Relaxed structures from a DFT study of Mo(CH3NCH2)(N(CH3)2)3 adsorbed on Mo(110) precovered with 14.3 Si per nm²

They can include metastable forms and reference structures, such as a clean host or a free molecule. Learned potentials proposed many of the starting structures, and made any amorphous part.

A slab (C8H23Mo101N4Si25), relaxed in rev-vdW-DF2 with the first 50 atoms held:
161
Lattice="13.6343 0 0 -4.5448 12.8545 0 0 0 27.5" pbc="T T F"
Mo 0 0 6
Mo 2.727 0 6
Mo 5.454 0 6
Mo 8.181 0 6
Mo 10.907 0 6
Mo -0.909 2.571 6
Mo 1.818 2.571 6
Mo 4.545 2.571 6
Mo 7.272 2.571 6
Mo 9.998 2.571 6
Mo -1.818 5.142 6
Mo 0.909 5.142 6
Mo 3.636 5.142 6
Mo 6.363 5.142 6
Mo 9.089 5.142 6
Mo -2.727 7.713 6
Mo 0 7.713 6
Mo 2.727 7.713 6
Mo 5.454 7.713 6
Mo 8.181 7.713 6
Mo -3.636 10.284 6
Mo -0.909 10.284 6
Mo 1.818 10.284 6
Mo 4.545 10.284 6
Mo 7.272 10.284 6
Mo 0.909 1.286 8.226
Mo 3.636 1.286 8.226
Mo 6.363 1.286 8.226
Mo 9.089 1.286 8.226
Mo 11.816 1.286 8.226
Mo 0 3.856 8.226
Mo 2.727 3.856 8.226
Mo 5.454 3.856 8.226
Mo 8.181 3.856 8.226
Mo 10.907 3.856 8.226
Mo -0.909 6.427 8.226
Mo 1.818 6.427 8.226
Mo 4.545 6.427 8.226
Mo 7.272 6.427 8.226
Mo 9.999 6.427 8.226
Mo -1.818 8.998 8.226
Mo 0.909 8.998 8.226
Mo 3.636 8.998 8.226
Mo 6.363 8.998 8.226
Mo 9.089 8.998 8.226
Mo -2.727 11.569 8.226
Mo 0 11.569 8.226
Mo 2.727 11.569 8.226
Mo 5.454 11.569 8.226
Mo 8.181 11.569 8.226
Mo -0.001 0.009 10.435
Mo -0.91 2.581 10.419
Mo 1.819 2.575 10.423
Mo 4.543 2.58 10.425
Mo 7.27 2.561 10.435
Mo 9.993 2.564 10.42
Mo 11.804 5.153 10.444
Mo 8.181 7.694 10.442
Mo 10.907 7.697 10.431
Mo -3.627 10.293 10.412
Mo -0.894 10.294 10.442
Mo 4.554 10.268 10.448
Mo 7.28 10.29 10.423
Mo 3.637 12.826 10.439
Mo -1.824 12.853 10.435
Mo 6.368 12.851 10.431
Mo 5.451 0.004 10.459
Mo 3.625 5.149 10.462
Mo 6.37 5.145 10.46
Mo 9.081 5.14 10.482
Mo 0.913 5.163 10.459
Mo 0.019 7.71 10.464
Mo 2.712 7.712 10.473
Mo 5.459 7.713 10.457
Mo 1.827 10.288 10.461
Mo 9.114 9.016 12.549
Mo 3.643 1.301 12.614
Mo 6.389 1.261 12.621
Mo 9.113 1.265 12.628
Mo 11.873 1.307 12.608
Mo 8.172 3.804 12.646
Mo 10.878 3.793 12.65
Mo -0.014 3.861 12.617
Mo -0.944 6.409 12.647
Mo 4.555 6.435 12.588
Mo 0.918 9.044 12.65
Mo -2.774 11.558 12.617
Mo 5.461 11.573 12.632
Mo 0.942 1.339 12.659
Mo 5.446 3.822 12.672
Mo 2.707 3.888 12.656
Mo 10 6.436 12.75
Mo -1.805 8.991 12.653
Mo 3.632 8.991 12.733
Mo 6.39 8.992 12.668
Mo -0.05 11.576 12.718
Mo 2.722 11.562 12.67
Mo 8.165 11.563 12.67
Mo 7.244 6.375 12.78
Mo 1.841 6.484 12.889
Si 0.048 7.76 14.637
Si 0.071 0.043 14.726
Si 11.055 0.075 14.695
Si 5.119 2.233 14.656
Si 9.105 2.648 14.741
Si 3.529 5.093 14.723
Si 8.838 5.215 14.664
Si 11.632 5.204 14.728
Si 5.804 7.66 14.722
Si 8.431 7.929 14.673
Si 4.233 10.477 14.68
Si -1.864 12.846 14.668
Si 8.274 0.051 14.772
Si 2.752 2.433 14.83
Si 6.03 5.099 14.765
Si 0.515 5.196 14.771
Si -2.426 7.673 14.842
Si -1.81 10.404 14.833
Si 9.284 10.384 14.795
Si 6.684 10.485 14.805
Si 1.232 12.709 14.793
Si 0.31 2.624 14.912
Si 11.488 2.633 14.893
Si 3.245 7.579 14.9
Si 0.642 10.313 14.96
N 6.747 4.802 16.432
C 8.141 5.323 16.483
Mo 4.83 6.33 16.697
H 7.351 2.796 16.842
H 8.157 6.37 16.815
N 3.031 7.762 16.758
H 1.623 6.168 16.991
H 4.125 9.575 17.015
H 5.612 3.13 17.071
H 3.554 3.422 17.123
H 6.104 9.251 17.123
C 6.618 3.547 17.187
H 8.751 4.721 17.175
H 0.942 7.814 17.17
H 2.378 9.703 17.347
C 1.818 7.176 17.375
C 3.264 9.05 17.44
N 6.061 7.307 17.96
C 6.494 8.692 17.981
H 7.599 8.765 17.951
C 3.381 3.893 18.097
N 3.957 5.223 18.155
H 6.794 3.736 18.26
H 2.284 3.925 18.265
H 1.957 7.128 18.463
H 3.461 8.857 18.508
H 3.808 3.238 18.884
H 6.158 9.196 18.911
H 7.816 6.633 18.957
H 6.393 5.562 19.121
C 6.715 6.607 19.062
C 3.741 5.749 19.5
H 4.07 6.792 19.583
H 2.674 5.689 19.788
H 6.479 7.102 20.024
H 4.296 5.144 20.244

A slab (C8H23Mo101N4Si25), relaxed in rev-vdW-DF2 with the first 50 atoms held:
161
Lattice="13.6343 0 0 -4.5448 12.8545 0 0 0 27.5" pbc="T T F"
Mo 0 0 6
Mo 2.727 0 6
Mo 5.454 0 6
Mo 8.181 0 6
Mo 10.907 0 6
Mo -0.909 2.571 6
Mo 1.818 2.571 6
Mo 4.545 2.571 6
Mo 7.272 2.571 6
Mo 9.998 2.571 6
Mo -1.818 5.142 6
Mo 0.909 5.142 6
Mo 3.636 5.142 6
Mo 6.363 5.142 6
Mo 9.089 5.142 6
Mo -2.727 7.713 6
Mo 0 7.713 6
Mo 2.727 7.713 6
Mo 5.454 7.713 6
Mo 8.181 7.713 6
Mo -3.636 10.284 6
Mo -0.909 10.284 6
Mo 1.818 10.284 6
Mo 4.545 10.284 6
Mo 7.272 10.284 6
Mo 0.909 1.286 8.226
Mo 3.636 1.286 8.226
Mo 6.363 1.286 8.226
Mo 9.089 1.286 8.226
Mo 11.816 1.286 8.226
Mo 0 3.856 8.226
Mo 2.727 3.856 8.226
Mo 5.454 3.856 8.226
Mo 8.181 3.856 8.226
Mo 10.907 3.856 8.226
Mo -0.909 6.427 8.226
Mo 1.818 6.427 8.226
Mo 4.545 6.427 8.226
Mo 7.272 6.427 8.226
Mo 9.999 6.427 8.226
Mo -1.818 8.998 8.226
Mo 0.909 8.998 8.226
Mo 3.636 8.998 8.226
Mo 6.363 8.998 8.226
Mo 9.089 8.998 8.226
Mo -2.727 11.569 8.226
Mo 0 11.569 8.226
Mo 2.727 11.569 8.226
Mo 5.454 11.569 8.226
Mo 8.181 11.569 8.226
Mo 5.459 0.006 10.436
Mo 10.902 0.004 10.44
Mo 4.541 2.563 10.434
Mo 7.27 2.557 10.45
Mo 9.989 2.554 10.436
Mo -1.81 5.144 10.438
Mo 3.646 5.147 10.434
Mo 6.364 5.143 10.426
Mo 9.088 5.129 10.422
Mo 8.184 7.715 10.429
Mo 10.899 7.702 10.438
Mo -3.636 10.29 10.434
Mo -0.912 10.28 10.435
Mo 1.809 10.272 10.444
Mo 4.533 10.272 10.434
Mo 7.275 10.287 10.419
Mo 0.014 0.02 10.453
Mo 2.729 0.009 10.457
Mo -0.895 2.582 10.456
Mo 1.815 2.587 10.47
Mo 0.911 5.153 10.46
Mo -0.01 7.716 10.469
Mo 2.729 7.72 10.456
Mo 5.448 7.711 10.456
Mo 3.628 12.845 10.451
Mo 11.826 1.288 12.65
Mo 8.191 3.838 12.635
Mo 10.916 3.833 12.602
Mo 5.464 3.851 12.623
Mo 1.812 6.426 12.594
Mo 7.251 6.412 12.642
Mo 9.925 6.395 12.627
Mo -1.836 8.996 12.632
Mo 6.417 9.048 12.608
Mo 2.678 11.537 12.648
Mo -0.006 11.555 12.635
Mo 5.439 11.557 12.597
Mo 8.178 11.586 12.634
Mo 0.924 1.33 12.724
Mo 3.651 1.291 12.681
Mo 6.364 1.263 12.681
Mo 9.094 1.255 12.716
Mo 2.775 3.884 12.653
Mo -0.981 6.407 12.709
Mo 4.549 6.424 12.669
Mo 0.905 8.979 12.702
Mo 3.642 9.012 12.747
Mo 9.117 9.037 12.662
Mo -2.739 11.578 12.654
Mo 0.04 3.934 12.755
Si 5.651 7.707 14.619
Si 10.727 0.015 14.7
Si -0.748 2.483 14.702
Si 5.851 5.233 14.702
Si 0.075 7.615 14.712
Si 2.724 7.581 14.689
Si 8.201 7.727 14.738
Si 10.813 7.68 14.666
Si -0.47 10.143 14.664
Si 2.449 0.027 14.78
Si 5.175 0.004 14.759
Si 7.798 0.044 14.78
Si 13.388 0.049 14.776
Si 2.398 2.485 14.812
Si 4.946 2.499 14.763
Si 7.63 2.521 14.791
Si 10.313 2.496 14.764
Si 2.029 5.052 14.797
Si 10.749 5.155 14.786
Si 8.274 5.241 14.856
Si -2.859 10.133 14.854
Si 5.809 10.325 14.852
Si 8.302 10.257 14.891
Si 3.421 10.417 14.902
Si -0.467 5.121 15.197
C 2.536 9.636 16.449
H 1.448 9.801 16.389
N 2.838 8.171 16.452
H 3.898 4.873 16.81
Mo 1.144 6.577 16.791
N -0.442 4.99 17.083
H 4.455 6.934 17.091
H 4.812 8.676 17.099
H 0.948 3.37 17.165
H -1.527 8.176 17.166
H -2.139 6.253 17.347
C 4.033 7.921 17.292
H 2.9 10.095 17.381
H -0.755 2.923 17.473
C 0.014 3.697 17.639
H 11.229 4.545 17.772
C 3.523 4.746 17.834
C -1.673 5.371 17.799
H -0.843 9.631 17.922
H 3.324 3.665 17.984
C -0.941 8.531 18.021
N 2.326 5.534 18.067
N 0.375 7.91 18.069
H 3.752 7.979 18.355
H 4.332 5.026 18.54
H 0.172 3.8 18.721
H -1.426 5.593 18.851
H -1.505 8.332 18.954
H 1.241 9.597 19.022
C 1.119 8.508 19.171
H 2.108 8.056 19.285
C 1.971 5.417 19.48
H 0.993 5.866 19.689
H 1.949 4.358 19.801
H 2.732 5.917 20.112
H 0.566 8.375 20.121

A slab (C8H23Mo101N4Si25), relaxed in rev-vdW-DF2 with the first 50 atoms held:
161
Lattice="13.6343 0 0 -4.5448 12.8545 0 0 0 27.5" pbc="T T F"
Mo 0 0 6
Mo 2.727 0 6
Mo 5.454 0 6
Mo 8.181 0 6
Mo 10.907 0 6
Mo -0.909 2.571 6
Mo 1.818 2.571 6
Mo 4.545 2.571 6
Mo 7.272 2.571 6
Mo 9.998 2.571 6
Mo -1.818 5.142 6
Mo 0.909 5.142 6
Mo 3.636 5.142 6
Mo 6.363 5.142 6
Mo 9.089 5.142 6
Mo -2.727 7.713 6
Mo 0 7.713 6
Mo 2.727 7.713 6
Mo 5.454 7.713 6
Mo 8.181 7.713 6
Mo -3.636 10.284 6
Mo -0.909 10.284 6
Mo 1.818 10.284 6
Mo 4.545 10.284 6
Mo 7.272 10.284 6
Mo 0.909 1.286 8.226
Mo 3.636 1.286 8.226
Mo 6.363 1.286 8.226
Mo 9.089 1.286 8.226
Mo 11.816 1.286 8.226
Mo 0 3.856 8.226
Mo 2.727 3.856 8.226
Mo 5.454 3.856 8.226
Mo 8.181 3.856 8.226
Mo 10.907 3.856 8.226
Mo -0.909 6.427 8.226
Mo 1.818 6.427 8.226
Mo 4.545 6.427 8.226
Mo 7.272 6.427 8.226
Mo 9.999 6.427 8.226
Mo -1.818 8.998 8.226
Mo 0.909 8.998 8.226
Mo 3.636 8.998 8.226
Mo 6.363 8.998 8.226
Mo 9.089 8.998 8.226
Mo -2.727 11.569 8.226
Mo 0 11.569 8.226
Mo 2.727 11.569 8.226
Mo 5.454 11.569 8.226
Mo 8.181 11.569 8.226
Mo 0.003 0.016 10.441
Mo 5.447 0.011 10.438
Mo 9.992 2.546 10.448
Mo 12.723 2.565 10.43
Mo -1.816 5.147 10.432
Mo 6.361 5.149 10.444
Mo 9.094 5.131 10.435
Mo 0.916 5.163 10.445
Mo -2.721 7.702 10.43
Mo 2.735 7.702 10.446
Mo 5.469 7.709 10.442
Mo 8.192 7.711 10.441
Mo -0.922 10.286 10.418
Mo 1.806 10.289 10.415
Mo 7.267 10.289 10.422
Mo 9.995 10.288 10.422
Mo 2.717 0.013 10.45
Mo 1.826 2.586 10.461
Mo 4.551 2.578 10.456
Mo 7.275 2.563 10.466
Mo 3.641 5.151 10.453
Mo 0.017 7.712 10.453
Mo 4.537 10.277 10.453
Mo 3.626 12.837 10.473
Mo 6.341 12.837 10.453
Mo 11.781 1.274 12.636
Mo -0.001 3.861 12.595
Mo 8.217 3.859 12.637
Mo 7.295 6.418 12.642
Mo -1.795 9.014 12.622
Mo 0.898 9.029 12.604
Mo 3.633 8.998 12.571
Mo 6.43 9.03 12.636
Mo 9.142 9.019 12.627
Mo 2.651 11.53 12.649
Mo -0.035 11.579 12.633
Mo 8.165 11.572 12.612
Mo 9.059 1.238 12.716
Mo 0.89 1.317 12.718
Mo 3.618 1.305 12.667
Mo 6.325 1.285 12.698
Mo 2.749 3.877 12.653
Mo 5.476 3.882 12.678
Mo 10.925 3.854 12.662
Mo -0.935 6.421 12.677
Mo 9.993 6.416 12.653
Mo 4.556 6.454 12.723
Mo -2.757 11.575 12.65
Mo 1.827 6.453 12.752
Mo 5.4 11.486 12.764
Si 1.301 4.819 14.643
Si 10.831 0.039 14.694
Si -0.75 2.422 14.697
Si -2.58 7.545 14.709
Si 8.34 7.589 14.68
Si 0.129 7.67 14.679
Si 5.655 7.798 14.674
Si -0.365 10.095 14.694
Si 2.441 0.003 14.761
Si 5.081 0.025 14.778
Si 7.64 0.018 14.77
Si 10.173 2.418 14.765
Si 2.223 2.47 14.812
Si 4.748 2.516 14.752
Si 7.536 2.46 14.759
Si -1.093 4.846 14.834
Si 3.1 7.527 14.757
Si 8.304 10.129 14.793
Si 3.487 10.284 14.767
Si 8.865 12.812 14.753
Si 10.046 4.932 14.876
Si 7.559 4.984 14.885
Si 5.166 5.202 14.88
Si -2.801 10.028 14.865
Si 5.911 10.345 15.22
C 4.072 5.476 16.446
N 3.32 6.765 16.448
H 3.344 4.643 16.47
Mo 4.49 8.775 16.782
H 2.216 11.073 16.862
H 1.524 5.749 16.99
H 4.156 12.037 17.036
H 6.598 6.428 17.055
N 5.783 10.662 17.078
C 2.146 6.597 17.327
H 1.527 7.501 17.32
H 4.674 5.393 17.364
H 7.732 11.428 17.439
H 7.599 9.644 17.555
H 0.98 10.058 17.642
C 5.068 11.835 17.61
H 5.706 12.736 17.565
C 1.999 10.484 17.759
C 7.089 10.591 17.768
N 2.981 9.429 17.973
C 6.617 6.862 18.058
N 5.677 7.965 18.184
H 7.653 7.209 18.252
H 2.488 6.382 18.35
H 1.965 11.17 18.629
H 4.788 11.644 18.66
H 6.401 6.066 18.8
H 6.94 10.688 18.852
C 2.684 8.832 19.274
H 1.622 8.532 19.35
H 3.308 7.957 19.476
C 5.778 8.492 19.54
H 5.207 9.42 19.66
H 6.831 8.686 19.815
H 2.858 9.58 20.073
H 5.395 7.75 20.27
